Relaxed structures from a DFT study of HCl adsorbed on Mo(110) precovered with 5.3 C per nm²

They can include metastable forms and reference structures, such as a clean host or a free molecule. Learned potentials proposed many of the starting structures, and made any amorphous part.

A slab (C6ClHMo64), relaxed in rev-vdW-DF2 with the first 32 atoms held:
72
Lattice="10.9074 0 0 -3.6358 10.2836 0 0 0 25" pbc="T T F"
Mo 0 0 6
Mo 2.727 0 6
Mo 5.454 0 6
Mo 8.181 0 6
Mo -0.909 2.571 6
Mo 1.818 2.571 6
Mo 4.545 2.571 6
Mo 7.272 2.571 6
Mo -1.818 5.142 6
Mo 0.909 5.142 6
Mo 3.636 5.142 6
Mo 6.363 5.142 6
Mo -2.727 7.713 6
Mo 0 7.713 6
Mo 2.727 7.713 6
Mo 5.454 7.713 6
Mo 0.909 1.285 8.226
Mo 3.636 1.285 8.226
Mo 6.363 1.285 8.226
Mo 9.089 1.285 8.226
Mo 0 3.856 8.226
Mo 2.727 3.856 8.226
Mo 5.454 3.856 8.226
Mo 8.181 3.856 8.226
Mo -0.909 6.427 8.226
Mo 1.818 6.427 8.226
Mo 4.545 6.427 8.226
Mo 7.272 6.427 8.226
Mo -1.818 8.998 8.226
Mo 0.909 8.998 8.226
Mo 3.636 8.998 8.226
Mo 6.363 8.998 8.226
Mo 7.281 2.559 10.44
Mo 6.343 5.139 10.384
Mo 9.044 5.133 10.445
Mo 3.647 5.202 10.401
Mo 2.7 7.705 10.416
Mo 8.161 7.709 10.447
Mo 5.465 0.008 10.46
Mo 8.19 0.004 10.489
Mo -0.859 2.545 10.479
Mo 1.863 2.561 10.453
Mo 4.551 2.576 10.456
Mo 0.905 5.112 10.471
Mo -0.04 7.674 10.524
Mo 5.449 7.733 10.461
Mo 7.271 10.277 10.464
Mo -0.906 10.269 10.562
Mo 6.48 1.277 12.611
Mo 5.414 3.959 12.592
Mo 1.734 6.493 12.579
Mo 4.582 6.471 12.607
Mo 0.983 0.982 12.736
Mo 7.873 3.88 12.686
Mo 2.984 4.21 12.712
Mo 7.143 6.43 12.667
Mo 3.481 8.747 12.665
Mo 6.228 9.204 12.69
Mo 0.941 9.281 12.673
Mo 3.727 1.686 12.774
Mo 9.336 1.777 12.805
Mo 0.448 3.672 12.79
Mo -1.071 5.748 12.793
Mo -1.843 8.476 12.795
C -0.026 7.496 12.913
C -0.86 10.217 12.899
C 8.19 0.131 13.043
C 2.043 2.595 13.517
C -1.322 3.767 13.704
C 7.397 8.009 13.82
Cl 0.563 0.609 15.555
H 0.847 1.851 15.825

A slab (C6ClHMo64), relaxed in rev-vdW-DF2 with the first 32 atoms held:
72
Lattice="10.9074 0 0 -3.6358 10.2836 0 0 0 25" pbc="T T F"
Mo 0 0 6
Mo 2.727 0 6
Mo 5.454 0 6
Mo 8.181 0 6
Mo -0.909 2.571 6
Mo 1.818 2.571 6
Mo 4.545 2.571 6
Mo 7.272 2.571 6
Mo -1.818 5.142 6
Mo 0.909 5.142 6
Mo 3.636 5.142 6
Mo 6.363 5.142 6
Mo -2.727 7.713 6
Mo 0 7.713 6
Mo 2.727 7.713 6
Mo 5.454 7.713 6
Mo 0.909 1.285 8.226
Mo 3.636 1.285 8.226
Mo 6.363 1.285 8.226
Mo 9.089 1.285 8.226
Mo 0 3.856 8.226
Mo 2.727 3.856 8.226
Mo 5.454 3.856 8.226
Mo 8.181 3.856 8.226
Mo -0.909 6.427 8.226
Mo 1.818 6.427 8.226
Mo 4.545 6.427 8.226
Mo 7.272 6.427 8.226
Mo -1.818 8.998 8.226
Mo 0.909 8.998 8.226
Mo 3.636 8.998 8.226
Mo 6.363 8.998 8.226
Mo -0.903 2.556 10.431
Mo 0.861 5.13 10.439
Mo 9.066 5.138 10.38
Mo 6.368 5.205 10.399
Mo -0.018 7.71 10.439
Mo 5.444 7.706 10.414
Mo -0.918 10.261 10.446
Mo 0.02 0.006 10.484
Mo 1.863 2.549 10.486
Mo 4.58 2.578 10.452
Mo 7.27 2.565 10.472
Mo 3.622 5.11 10.463
Mo -2.731 7.731 10.459
Mo 4.554 10.261 10.514
Mo 2.702 7.663 10.561
Mo 1.845 10.271 10.561
Mo 3.724 1.068 12.63
Mo 9.258 1.33 12.622
Mo 8.13 3.965 12.591
Mo 7.345 6.444 12.578
Mo 4.488 6.556 12.62
Mo -0.294 3.894 12.672
Mo 5.691 4.203 12.685
Mo -1.023 6.43 12.659
Mo 6.233 8.74 12.682
Mo -1.956 9.232 12.7
Mo 1.169 1.79 12.831
Mo 3.182 3.701 12.834
Mo 1.647 5.762 12.777
C 2.648 7.525 12.797
Mo 0.838 8.515 12.782
Mo 3.632 9.314 12.805
C 1.829 10.242 12.821
Mo 6.449 1.704 12.86
C 0.015 0.15 13.057
C 4.767 2.6 13.593
C 1.403 3.782 13.712
H 7.825 0.728 13.788
C -0.803 8.018 13.814
Cl 4.911 8.144 14.71

A slab (C6ClHMo64), relaxed in rev-vdW-DF2 with the first 32 atoms held:
72
Lattice="10.9074 0 0 -3.6358 10.2836 0 0 0 25" pbc="T T F"
Mo 0 0 6
Mo 2.727 0 6
Mo 5.454 0 6
Mo 8.181 0 6
Mo -0.909 2.571 6
Mo 1.818 2.571 6
Mo 4.545 2.571 6
Mo 7.272 2.571 6
Mo -1.818 5.142 6
Mo 0.909 5.142 6
Mo 3.636 5.142 6
Mo 6.363 5.142 6
Mo -2.727 7.713 6
Mo 0 7.713 6
Mo 2.727 7.713 6
Mo 5.454 7.713 6
Mo 0.909 1.285 8.226
Mo 3.636 1.285 8.226
Mo 6.363 1.285 8.226
Mo 9.089 1.285 8.226
Mo 0 3.856 8.226
Mo 2.727 3.856 8.226
Mo 5.454 3.856 8.226
Mo 8.181 3.856 8.226
Mo -0.909 6.427 8.226
Mo 1.818 6.427 8.226
Mo 4.545 6.427 8.226
Mo 7.272 6.427 8.226
Mo -1.818 8.998 8.226
Mo 0.909 8.998 8.226
Mo 3.636 8.998 8.226
Mo 6.363 8.998 8.226
Mo -0.902 2.556 10.447
Mo 0.862 5.13 10.449
Mo 9.069 5.141 10.386
Mo 6.369 5.201 10.404
Mo -0.021 7.709 10.449
Mo 5.422 7.708 10.41
Mo -0.918 10.261 10.447
Mo 0.011 0.006 10.482
Mo 8.199 0.013 10.467
Mo 1.873 2.545 10.489
Mo 4.589 2.562 10.458
Mo 7.278 2.577 10.458
Mo 3.627 5.112 10.474
Mo 2.686 7.67 10.54
Mo 8.171 7.729 10.467
Mo 1.849 10.251 10.554
Mo 9.231 1.308 12.608
Mo 8.132 3.975 12.589
Mo 4.459 6.476 12.563
Mo 7.293 6.481 12.604
Mo 6.233 8.767 12.629
Mo 3.728 1.04 12.657
Mo -0.312 3.896 12.693
Mo 5.703 4.189 12.721
Mo -1.043 6.444 12.668
Mo -1.943 9.248 12.715
Mo 3.666 9.287 12.711
Mo 6.452 1.699 12.786
Mo 1.162 1.797 12.829
Mo 3.186 3.677 12.833
Mo 1.649 5.752 12.8
Mo 0.87 8.492 12.789
C 1.847 10.232 12.814
C 2.691 7.497 12.904
C 0.014 0.153 13.082
C 4.766 2.573 13.587
C 1.401 3.788 13.714
C -0.788 8.024 13.82
Cl 3.9 9.328 15.422
H 3.265 8.22 15.701
